Relaxed structures from a DFT study of an O vacancy near the interface of amorphous Al2O3 on amorphous InGaZn4O7

They can include metastable forms and reference structures, such as a clean host or a free molecule. Learned potentials proposed many of the starting structures, and made any amorphous part.

A periodic cell (Al52Ga11In11O154Zn44), relaxed in r2SCAN:
272
Lattice="11 0 0 0 11 0 0 0 25.5228" pbc="T T T"
O 2.171 0.283 0.027
Al 3.614 1.313 0.077
Zn 3.559 4.344 0.074
Zn 0.546 1.281 0.243
O 5.503 3.824 0.178
O 8.572 7.741 0.192
Al 10.683 4.535 0.372
Zn 2.261 6.933 0.373
Zn 5.087 8.625 0.397
Ga 6.642 0.485 0.519
Zn 10.523 7.872 0.469
O 7.006 9.715 0.587
In 7.577 5.806 0.683
O 3.198 8.804 0.789
Zn 8.608 2.295 1.425
O 6.01 7.192 1.437
O 2.991 5.575 1.45
O 3.948 1.86 1.722
O 10.411 1.553 1.853
O 6.867 1.367 2.115
O 7.757 3.974 2.073
O 0.862 7.597 2.095
In 7.746 8.447 2.139
O 10.846 4.458 2.158
In 5.691 3.194 2.285
Zn 4.454 6.521 2.387
Zn 1.342 5.696 2.58
O 8.677 6.588 2.562
Zn 2.354 8.901 2.63
Zn 10.728 10.89 2.807
O 9.542 9.367 2.955
O 1.674 10.682 3.035
Ga 3.042 0.959 3.079
Zn 0.326 2.769 3.189
O 4.874 4.888 3.331
In 8.939 4.823 3.649
Zn 10.494 7.704 3.553
O 3.798 7.923 3.614
O 6.955 9.611 3.649
Zn 6.315 0.637 3.849
O 2.16 2.452 3.811
O 4.41 10.988 3.819
O 5.474 2.524 4.39
O 1.949 5.491 4.439
Zn 5.25 8.999 4.434
Ga 8.648 10.057 4.595
O 10.2 3.386 4.723
In 3.421 3.872 4.679
O 10.282 0.201 4.785
Zn 5.733 5.798 4.829
O 0.926 8.403 4.854
O 9.949 6.33 5.031
Zn 2.603 7.322 5.068
Zn 1.007 10.356 5.247
O 7.678 0.487 5.344
O 7.559 5.054 5.272
O 6.36 7.429 5.555
Zn 4.332 0.604 5.686
In 0.377 4.866 5.747
O 8.932 8.681 5.78
Zn 9.454 1.629 5.905
Ga 8.134 6.909 5.903
O 2.463 0.33 6.118
O 4.649 4.707 6.094
In 6.462 3.298 6.168
O 5.081 9.82 6.197
O 1.854 3.647 6.648
In 10.753 8.001 6.619
O 3.283 7.787 6.803
Zn 6.663 10.867 6.907
O 5.428 1.532 7.028
Zn 1.557 1.715 7.007
O 8.228 2.539 7.127
Zn 5.373 8.217 7.231
Zn 2.87 9.675 7.318
O 0.603 6.216 7.412
O 0.786 9.602 7.398
O 10.738 1.571 7.568
O 8.77 6.971 7.719
Zn 4.704 5.187 7.976
O 6.279 4.118 8.196
Zn 2.372 6.871 8.205
O 6.782 9.716 8.439
Zn 9.741 2.962 8.526
Ga 1.987 3.927 8.508
O 5.625 6.832 8.516
Zn 4.262 1.297 8.559
Zn 0.073 10.924 8.614
Zn 7.038 2.426 8.752
Zn 7.32 5.719 8.834
O 3.829 10.427 8.824
O 2.579 2.211 8.872
Zn 10.273 5.81 8.926
O 3.133 5.209 9.11
In 8.381 8.601 9.15
O 8.815 4.577 9.325
O 0.407 4.069 9.415
O 9.54 10.252 9.649
O 2.367 7.821 9.813
O 5.724 1.522 9.909
O 8.601 2.174 10.056
Zn 5.753 10.384 10.072
O 10.473 7.256 10.183
O 1.111 0.093 10.278
O 7.559 7.171 10.411
Zn 5.559 7.374 10.377
In 2.828 9.753 10.563
Ga 8.603 0.49 10.745
In 2.136 1.835 10.948
Ga 1.091 7.384 11.04
Ga 8.387 3.83 11.082
O 4.767 8.992 11.077
Zn 3.483 5.264 11.206
Ga 5.42 2.651 11.326
O 6.577 4.111 11.337
O 7.241 10.474 11.349
Zn 0.331 4.482 11.374
O 3.708 3.334 11.504
Zn 10.838 10.064 11.49
O 3.535 0.473 11.664
Zn 9.037 7.092 11.703
O 9.541 5.097 11.859
O 4.896 6.358 11.93
O 1.649 5.825 11.996
O 1.365 8.901 12.043
O 0.693 2.739 12.166
O 9.684 0.48 12.256
O 9.622 8.729 12.53
O 8.41 2.746 12.799
Zn 6.418 5.555 12.788
Zn 4.442 8.279 12.827
O 5.67 1.77 13.043
Zn 8.193 9.912 12.951
Ga 10.13 2.119 13.144
Al 4.212 0.589 13.268
O 7.882 6.516 13.713
Zn 9.528 5.457 13.818
Zn 0.296 8.849 13.824
Al 1.84 6.022 13.913
O 3.065 7.302 13.895
Zn 4.305 3.308 13.982
O 4.556 10.053 13.959
Ga 7.105 2.546 14.052
Zn 1.608 2.571 14.107
O 0.139 6.739 14.148
O 3.267 1.655 14.235
O 2.684 4.404 14.191
O 10.353 3.814 14.341
O 6.186 4.184 14.317
O 0.1 1.341 14.458
O 5.664 7.895 14.636
O 7.329 10.109 14.666
Al 7.444 7.427 15.216
Al 4.097 7.29 15.268
Al 5.677 9.691 15.265
Al 0.286 10.84 15.306
O 7.655 1.727 15.647
O 1.695 5.921 15.884
Al 8.059 0.038 15.968
Al 10.671 3.71 16.044
O 4.337 5.701 16.034
Al 0.072 6.72 15.973
O 9.065 7.758 15.988
O 4.625 3.243 16.133
Al 2.792 4.438 16.075
Al 5.939 4.654 16.086
O 9.694 10.479 16.11
O 1.429 3.176 16.18
O 6.868 6.247 16.406
O 5.312 0.038 16.535
O 10.063 5.359 16.578
O 1.157 0.274 16.722
O 3.492 8.066 16.718
O 6.496 8.804 16.77
Al 4.826 1.722 17.037
O 7.428 4.005 16.958
O 0.437 8.185 16.999
Al 9.826 8.964 16.997
O 9.823 2.714 17.174
Al 1.595 1.795 17.338
Al 7.945 2.362 17.498
Al 8.495 5.318 17.527
O 7.688 0.027 17.742
Al 3.58 6.332 17.691
Al 2.056 8.557 17.719
O 3.279 1.473 17.884
O 3.019 4.632 17.871
Al 6.459 7.389 17.95
Al 6.082 10.172 18.007
O 6.125 2.258 18.181
O 5.106 6.372 18.562
O 7.807 6.514 18.684
O 2.391 7.121 18.683
O 9.467 9.35 18.695
O 1.07 2.738 18.779
O 2.258 9.929 18.791
O 8.784 1.827 19.104
Al 10.194 2.971 19.05
O 9.202 4.485 19.063
O 5.918 8.741 19.117
Al 3.321 0.278 19.211
O 5.077 0.068 19.315
Al 8.933 0.064 19.255
Al 2.405 3.936 19.348
Al 5.715 3.02 19.706
O 3.892 3.068 20.061
O 6.495 4.569 20.124
O 1.21 5.119 20.06
Al 10.014 8.409 20.083
O 10.677 0.164 20.241
Al 8.263 5.506 20.185
Al 5.261 5.822 20.245
O 0.734 8.323 20.198
Al 2.046 6.859 20.386
Al 1.196 10.042 20.403
O 9.43 6.869 20.518
Al 5.014 8.576 20.637
O 7.721 10.743 20.553
O 3.62 5.591 20.744
O 2.436 0.346 20.759
Al 6.071 0.298 20.869
O 10.606 2.934 20.89
O 3.287 8.291 21.025
O 5.827 2.011 21.142
O 5.88 7.126 21.27
Al 0.622 4.253 21.449
O 9.48 9.11 21.641
Al 10.749 1.342 21.655
O 5.271 9.947 21.682
Al 4.163 2.619 21.85
O 2.246 3.65 22.093
O 8.37 5.479 22.059
O 1.809 6.553 22.169
Al 9.024 7.233 22.217
Al 8.387 10.428 22.221
O 0.931 10.019 22.357
O 9.221 1.078 22.491
Al 2.334 0.262 22.57
Al 3.3 5.293 22.558
O 3.925 1.108 22.768
O 4.727 4.044 22.826
Al 2.958 8.025 22.789
O 1.05 1.553 22.943
O 6.827 0.282 23
O 10.802 4.712 22.97
O 7.642 7.871 23.064
O 4.199 6.8 23.232
Al 5.971 7.183 23.154
O 10.43 7.438 23.302
O 7.556 3.321 23.415
Al 8.964 4.511 23.368
Al 10.611 9.258 23.389
Al 5.052 10.541 23.404
O 3.238 9.809 23.51
Al 7.907 1.602 23.557
Al 0.807 6.297 23.685
Al 1.638 3.198 23.811
O 8.964 9.918 23.89
Al 6.042 4.159 24.022
O 2.269 5.037 24.116
O 5.754 8.845 24.111
O 1.91 7.828 24.242
O 6.527 5.825 24.252
Al 7.709 8.867 24.578
O 3.022 2.691 24.779
Al 2.107 9.542 25.032
O 5.041 0.386 25.098
O 0.391 3.108 25.139
O 9.078 4.691 25.143
O 0.287 9.513 25.098
O 8.037 1.429 25.284
O 0.34 6.102 25.451

A periodic cell (Al52Ga11In11O154Zn44, charge +1, net moment 1 μB), relaxed in r2SCAN:
272
Lattice="11 0 0 0 11 0 0 0 25.5228" pbc="T T T"
O 2.172 0.28 0.011
Al 3.615 1.312 0.061
Zn 3.54 4.333 0.065
Zn 0.552 1.284 0.244
O 5.49 3.823 0.175
O 8.567 7.731 0.191
Al 10.686 4.527 0.363
Zn 2.253 6.937 0.389
Zn 5.089 8.621 0.409
Ga 6.64 0.48 0.516
Zn 10.519 7.863 0.457
O 7.003 9.709 0.588
In 7.577 5.802 0.687
O 3.201 8.806 0.794
Zn 8.604 2.307 1.409
O 2.989 5.565 1.449
O 6.018 7.186 1.448
O 3.936 1.871 1.705
O 10.408 1.56 1.849
O 6.861 1.375 2.107
O 7.749 3.982 2.078
O 0.866 7.596 2.087
In 7.747 8.448 2.144
O 10.844 4.455 2.153
In 5.681 3.196 2.281
Zn 4.45 6.518 2.383
Zn 1.338 5.691 2.578
O 8.703 6.601 2.572
Zn 2.349 8.904 2.634
Zn 10.718 10.902 2.809
O 9.538 9.374 2.972
O 1.669 10.692 3.037
Ga 3.039 0.968 3.063
Zn 0.325 2.776 3.19
O 4.881 4.892 3.336
Zn 10.494 7.703 3.536
In 8.941 4.829 3.649
O 3.799 7.922 3.614
O 6.956 9.606 3.663
Zn 6.327 0.627 3.829
O 2.161 2.461 3.809
O 4.413 10.99 3.795
O 5.446 2.516 4.402
O 1.944 5.502 4.442
Zn 5.231 9.022 4.428
Ga 8.655 10.059 4.61
O 10.205 3.405 4.728
In 3.42 3.886 4.672
O 10.289 0.21 4.795
Zn 5.735 5.821 4.829
O 0.942 8.423 4.833
O 9.947 6.356 5.051
Zn 2.611 7.326 5.074
Zn 1.039 10.383 5.221
O 7.675 0.495 5.34
O 7.559 5.066 5.27
Zn 4.35 0.674 5.643
O 6.371 7.445 5.569
In 0.374 4.891 5.755
O 8.934 8.706 5.828
Zn 9.452 1.641 5.903
Ga 8.146 6.92 5.915
O 2.485 0.374 6.107
O 4.646 4.725 6.092
In 6.46 3.321 6.161
O 5.027 9.839 6.199
In 10.784 8.038 6.596
O 1.847 3.671 6.657
O 3.29 7.784 6.815
Zn 6.641 10.872 6.884
O 5.44 1.549 7.035
Zn 1.545 1.739 6.987
O 8.231 2.563 7.122
Zn 5.388 8.22 7.221
Zn 2.946 9.71 7.269
O 0.599 6.253 7.427
O 0.838 9.616 7.395
O 10.738 1.584 7.578
O 8.747 6.961 7.743
Zn 4.693 5.208 7.97
O 6.267 4.131 8.198
Zn 2.366 6.91 8.229
O 6.763 9.71 8.406
Zn 4.252 1.327 8.544
Zn 9.733 2.986 8.517
Ga 1.982 3.95 8.512
O 5.617 6.844 8.531
Zn 0.089 10.926 8.591
Zn 7.024 2.433 8.734
Zn 7.31 5.725 8.828
O 3.843 10.45 8.838
O 2.577 2.235 8.887
Zn 10.258 5.845 8.924
O 3.127 5.231 9.127
In 8.352 8.605 9.134
O 8.81 4.594 9.345
O 0.397 4.097 9.408
O 9.55 10.239 9.639
O 5.717 1.531 9.903
O 2.352 7.838 9.859
O 8.592 2.182 10.047
Zn 5.712 10.381 10.023
O 10.463 7.25 10.243
O 1.111 0.092 10.277
O 7.549 7.191 10.43
Zn 5.551 7.38 10.389
In 2.821 9.77 10.562
Ga 8.585 0.49 10.699
In 2.142 1.841 10.947
Ga 8.388 3.834 11.079
Ga 1.087 7.381 11.076
O 4.749 8.996 11.089
Zn 3.489 5.26 11.202
Ga 5.426 2.641 11.33
O 7.224 10.458 11.28
O 6.581 4.102 11.357
Zn 0.327 4.498 11.354
Zn 10.802 10.069 11.434
O 3.72 3.334 11.544
O 3.516 0.47 11.685
Zn 9.005 7.072 11.723
O 9.544 5.087 11.885
O 4.889 6.359 11.946
O 1.651 5.823 12.023
O 0.691 2.753 12.148
O 1.293 8.916 12.099
O 9.646 0.469 12.233
O 9.55 8.741 12.574
O 8.435 2.761 12.819
Zn 6.409 5.542 12.793
Zn 4.431 8.272 12.832
Zn 8.108 9.95 12.914
O 5.688 1.741 13.041
Ga 10.149 2.098 13.106
Al 4.211 0.582 13.281
O 7.894 6.477 13.724
Zn 0.141 8.681 13.732
Zn 9.505 5.365 13.842
Al 1.857 5.999 13.931
O 3.047 7.309 13.916
Ga 7.112 2.533 14.049
Zn 4.313 3.305 13.959
O 4.523 10.039 13.981
Zn 1.629 2.605 14.097
O 2.699 4.397 14.211
O 0.138 6.719 14.176
O 0.206 1.231 14.315
O 3.28 1.658 14.252
O 6.181 4.165 14.321
O 10.411 3.759 14.371
O 5.667 7.881 14.633
O 7.295 10.113 14.645
Al 7.441 7.406 15.215
Al 4.103 7.279 15.273
Al 5.661 9.676 15.273
Al 0.237 10.976 15.446
O 7.689 1.718 15.638
O 1.701 5.893 15.902
Al 8.02 0.02 15.956
O 4.338 5.696 16.044
Al 0.095 6.697 15.998
O 9.068 7.745 15.976
O 9.669 10.42 16.019
Al 10.712 3.728 16.084
Al 2.834 4.409 16.11
Al 5.943 4.643 16.091
O 1.454 3.165 16.203
O 4.616 3.248 16.151
O 6.865 6.237 16.411
O 5.337 0.038 16.538
O 10.068 5.361 16.59
O 3.503 8.07 16.716
O 6.51 8.801 16.763
O 1.062 0.36 16.856
O 7.449 3.996 16.938
O 0.464 8.238 16.914
Al 4.837 1.72 17.044
Al 9.811 8.944 16.995
O 9.859 2.704 17.18
Al 1.62 1.867 17.44
Al 7.973 2.36 17.492
Al 8.492 5.314 17.535
O 7.723 0.008 17.732
Al 3.577 6.326 17.701
Al 2.073 8.559 17.718
O 3.298 1.454 17.89
O 3.037 4.627 17.914
Al 6.46 7.389 17.953
Al 6.103 10.173 18.018
O 6.155 2.244 18.164
O 5.103 6.383 18.566
O 7.813 6.519 18.681
O 2.363 7.115 18.665
O 9.491 9.351 18.683
O 2.276 9.93 18.779
O 1.097 2.803 18.855
O 8.794 1.828 19.098
Al 10.208 2.982 19.075
O 9.194 4.483 19.059
O 5.931 8.738 19.114
Al 3.347 0.269 19.224
O 5.106 0.07 19.325
Al 8.956 0.071 19.267
Al 2.482 4.041 19.486
Al 5.76 2.989 19.702
O 3.945 3.019 20.082
O 6.502 4.557 20.103
O 1.147 5.182 20.066
Al 10.004 8.409 20.087
O 10.683 0.177 20.237
Al 8.257 5.505 20.188
Al 5.248 5.788 20.231
O 0.726 8.338 20.174
Al 1.982 6.889 20.373
Al 1.194 10.054 20.4
O 9.431 6.865 20.518
O 7.743 10.722 20.549
Al 5.015 8.548 20.626
O 3.582 5.499 20.668
O 2.449 0.33 20.756
Al 6.099 0.266 20.892
O 10.56 2.95 20.913
O 3.287 8.258 21.002
O 5.905 1.991 21.146
O 5.866 7.088 21.254
Al 0.565 4.289 21.442
O 9.492 9.106 21.642
Al 10.748 1.353 21.661
O 5.281 9.91 21.679
Al 4.262 2.571 21.847
O 2.19 3.686 22.05
O 8.357 5.478 22.056
O 1.812 6.56 22.161
Al 9.027 7.226 22.221
Al 8.399 10.415 22.228
O 0.937 10.012 22.348
O 9.224 1.067 22.496
Al 3.274 5.265 22.533
Al 2.344 0.252 22.565
O 3.956 1.078 22.749
O 4.725 4.027 22.809
Al 2.961 8.004 22.779
O 1.065 1.549 22.924
O 6.83 0.259 22.987
O 10.773 4.735 22.977
O 7.634 7.873 23.046
Al 5.97 7.164 23.144
O 4.199 6.766 23.191
O 10.433 7.438 23.303
O 7.544 3.314 23.413
Al 8.945 4.513 23.374
Al 10.619 9.255 23.391
Al 5.055 10.509 23.404
Al 7.902 1.595 23.549
O 3.242 9.793 23.5
Al 0.81 6.293 23.687
Al 1.638 3.191 23.781
O 8.967 9.903 23.894
Al 6.032 4.155 24.024
O 2.263 5.023 24.1
O 5.746 8.82 24.116
O 6.531 5.818 24.248
O 1.925 7.813 24.244
Al 7.705 8.854 24.575
O 3.032 2.68 24.738
Al 2.114 9.533 25.029
O 5.041 0.374 25.091
O 0.398 3.103 25.122
O 0.295 9.502 25.095
O 9.071 4.677 25.151
O 8.031 1.423 25.276
O 0.341 6.096 25.451

A periodic cell (Al52Ga11In11O154Zn44, charge +1, net moment 1 μB), relaxed in r2SCAN:
272
Lattice="11 0 0 0 11 0 0 0 25.5228" pbc="T T T"
Al 3.643 1.331 0.046
Zn 3.548 4.341 0.09
O 5.489 3.814 0.179
O 8.595 7.748 0.197
Zn 0.577 1.312 0.27
Al 10.692 4.543 0.352
Zn 2.239 6.963 0.419
Zn 5.107 8.625 0.412
Ga 6.649 0.479 0.523
Zn 10.522 7.87 0.544
O 7.03 9.713 0.574
In 7.585 5.803 0.711
O 3.221 8.827 0.803
Zn 8.608 2.307 1.421
O 2.99 5.576 1.449
O 6.019 7.194 1.442
O 3.939 1.879 1.69
O 10.408 1.551 1.837
O 6.865 1.369 2.109
O 7.737 3.972 2.071
O 10.851 4.451 2.137
O 0.887 7.59 2.094
In 7.752 8.447 2.153
In 5.679 3.189 2.297
Zn 4.462 6.51 2.39
Zn 1.346 5.667 2.593
O 8.685 6.579 2.551
Zn 2.366 8.906 2.659
Zn 10.707 10.895 2.81
Ga 3.039 0.967 3.046
O 9.547 9.347 2.992
O 1.667 10.693 3.007
Zn 0.32 2.772 3.189
O 4.875 4.88 3.34
Zn 10.52 7.691 3.549
In 8.931 4.812 3.643
O 3.803 7.908 3.618
O 6.97 9.6 3.677
Zn 6.342 0.611 3.826
O 2.157 2.453 3.793
O 4.42 10.974 3.751
O 5.429 2.49 4.412
Zn 5.225 9.027 4.415
O 1.931 5.495 4.455
Ga 8.668 10.042 4.642
O 10.186 3.385 4.72
In 3.404 3.878 4.688
O 10.291 0.196 4.797
Zn 5.729 5.819 4.829
O 0.968 8.431 4.819
O 9.935 6.373 5.032
Zn 2.621 7.301 5.081
Zn 1.06 10.393 5.195
O 7.681 0.49 5.346
O 7.55 5.05 5.263
Zn 4.354 0.714 5.591
O 6.378 7.449 5.553
In 0.35 4.878 5.766
Zn 9.439 1.653 5.885
Ga 8.151 6.899 5.896
O 8.929 8.715 5.91
O 2.497 0.391 6.078
O 4.651 4.722 6.095
In 6.451 3.321 6.165
O 4.979 9.843 6.183
In 10.822 8.048 6.583
O 1.858 3.669 6.656
O 3.286 7.764 6.824
Zn 1.526 1.745 6.939
Zn 6.607 10.87 6.859
O 5.435 1.544 7.028
O 8.218 2.557 7.14
Zn 5.362 8.192 7.187
Zn 2.983 9.72 7.225
O 0.591 6.256 7.435
O 0.887 9.611 7.393
O 10.726 1.582 7.558
O 8.692 6.858 7.728
Zn 4.655 5.186 7.974
O 6.231 4.108 8.226
Zn 2.363 6.893 8.24
O 6.697 9.692 8.37
Zn 4.234 1.327 8.513
Zn 9.715 2.978 8.512
Ga 1.956 3.931 8.514
O 5.567 6.829 8.522
Zn 0.075 10.922 8.531
Zn 7.008 2.412 8.731
Zn 7.275 5.691 8.806
O 3.832 10.442 8.848
O 2.559 2.215 8.883
Zn 10.237 5.81 8.894
In 8.285 8.553 8.987
O 3.102 5.198 9.161
O 0.368 4.066 9.412
O 8.781 4.567 9.377
O 9.491 10.187 9.544
O 5.69 1.522 9.886
O 2.373 7.774 9.908
Zn 5.624 10.33 9.977
O 8.587 2.146 10.088
O 1.073 0.035 10.244
O 10.479 7.209 10.23
O 7.498 7.185 10.364
Zn 5.498 7.354 10.379
In 2.783 9.734 10.541
Ga 8.504 0.41 10.602
In 2.135 1.786 10.909
Ga 8.389 3.802 11.094
Ga 1.095 7.285 11.086
O 4.692 8.951 11.123
Zn 3.458 5.214 11.227
Zn 10.711 9.929 11.241
O 7.117 10.46 11.233
Ga 5.409 2.59 11.332
Zn 0.279 4.421 11.366
O 6.604 4.011 11.477
O 3.711 3.291 11.595
Zn 8.96 7 11.588
O 3.476 0.419 11.687
O 9.509 5.081 11.896
O 4.877 6.309 11.951
O 9.569 0.301 12.147
O 0.644 2.638 12.094
O 1.585 5.733 12.062
O 1.186 8.873 12.088
O 9.369 8.687 12.469
Zn 6.399 5.536 12.834
Zn 4.297 8.168 12.828
Ga 10.169 1.825 12.938
Zn 7.921 9.873 12.851
O 5.685 1.667 13.033
O 8.59 2.793 12.993
Al 4.159 0.533 13.289
Zn 10.925 8.508 13.509
Zn 9.515 5.405 13.831
O 7.873 6.454 13.801
Zn 4.296 3.276 13.904
O 2.931 7.175 13.923
Ga 7.095 2.499 14.011
Al 1.693 5.823 14.001
O 4.407 9.978 13.999
Zn 1.599 2.622 14.074
O 3.251 1.647 14.24
O 6.155 4.122 14.329
O 0.016 4.273 14.289
O 2.752 4.362 14.296
O 0.114 6.836 14.278
O 0.13 1.288 14.375
O 7.186 9.935 14.623
O 5.576 7.799 14.664
Al 7.424 7.462 15.247
Al 4.004 7.194 15.257
Al 5.523 9.569 15.284
O 7.45 1.609 15.625
O 9.528 10.587 15.949
Al 10.565 1.026 15.984
Al 10.856 3.916 15.99
O 1.64 5.832 15.993
O 9.076 7.867 15.984
Al 7.781 10.902 15.96
Al 5.931 4.627 16.081
O 4.335 5.673 16.104
Al 0.08 6.755 16.066
O 4.599 3.236 16.201
Al 2.888 4.357 16.174
O 1.486 3.152 16.303
O 6.906 6.232 16.445
O 9.775 2.583 16.454
O 10.03 5.4 16.631
O 5.312 10.985 16.55
O 3.493 8.061 16.701
O 6.485 8.781 16.773
O 7.452 3.979 16.901
O 0.501 8.333 16.858
Al 9.89 9.122 16.898
Al 4.837 1.694 17.046
O 0.669 0.604 17.199
Al 7.944 2.328 17.333
Al 8.433 5.337 17.506
Al 1.632 1.947 17.609
Al 3.566 6.327 17.738
Al 2.084 8.58 17.702
O 7.672 10.997 17.759
O 3.291 1.428 17.913
O 3.052 4.628 17.995
Al 6.462 7.389 17.977
Al 6.083 10.16 18.058
O 6.176 2.221 18.158
O 5.094 6.415 18.597
O 9.564 9.419 18.621
O 7.816 6.522 18.71
O 2.346 7.147 18.676
O 2.259 9.958 18.747
O 9.049 1.845 18.764
O 1.057 2.913 18.965
O 9.191 4.448 19.02
O 5.966 8.739 19.148
Al 9.016 0.109 19.212
O 5.103 0.068 19.35
Al 3.352 0.246 19.251
Al 10.261 3.055 19.288
Al 2.53 4.149 19.625
Al 5.756 2.992 19.678
Al 9.98 8.393 20.006
O 3.955 3.009 20.111
O 6.51 4.553 20.072
O 1.115 5.264 20.103
Al 8.283 5.504 20.181
Al 5.263 5.784 20.247
O 0.706 8.395 20.188
O 10.676 0.259 20.279
Al 1.935 6.97 20.389
Al 1.14 10.109 20.405
O 9.521 6.815 20.486
O 7.798 10.889 20.507
Al 5.033 8.539 20.646
O 3.59 5.48 20.673
O 2.442 0.316 20.769
Al 6.13 0.286 20.909
O 3.299 8.267 21.009
O 5.953 2.017 21.131
O 10.511 3.015 21.053
O 5.875 7.078 21.27
Al 0.543 4.397 21.503
O 9.353 9.08 21.503
Al 10.779 1.375 21.742
O 5.329 9.905 21.677
Al 4.343 2.565 21.855
O 2.152 3.753 22.036
O 8.347 5.506 22.025
O 1.826 6.594 22.174
Al 9.046 7.281 22.175
Al 8.438 10.456 22.186
O 0.881 10.075 22.376
O 9.249 1.093 22.535
Al 2.365 0.262 22.582
Al 3.277 5.281 22.554
O 3.996 1.071 22.722
O 4.733 4.038 22.806
Al 2.982 8.013 22.797
O 1.122 1.584 22.936
O 6.856 0.275 22.953
O 10.74 4.841 23.009
O 7.658 7.844 23.076
O 4.214 6.771 23.199
Al 5.993 7.159 23.162
O 10.455 7.51 23.263
O 7.541 3.333 23.408
Al 8.909 4.574 23.384
Al 5.083 10.501 23.402
Al 10.665 9.285 23.494
O 3.248 9.802 23.485
Al 7.908 1.617 23.558
Al 0.801 6.343 23.702
Al 1.674 3.217 23.789
O 8.998 9.902 23.847
Al 6.03 4.155 24.043
O 2.268 5.043 24.108
O 5.757 8.827 24.109
O 6.549 5.809 24.254
O 1.931 7.844 24.255
Al 7.74 8.856 24.571
O 3.081 2.7 24.708
O 5.061 0.381 25.073
O 0.424 3.126 25.109
Al 2.139 9.553 25.056
O 9.069 4.686 25.157
O 0.317 9.519 25.169
O 8.031 1.428 25.276
O 0.333 6.125 25.45
O 2.193 0.312 25.489
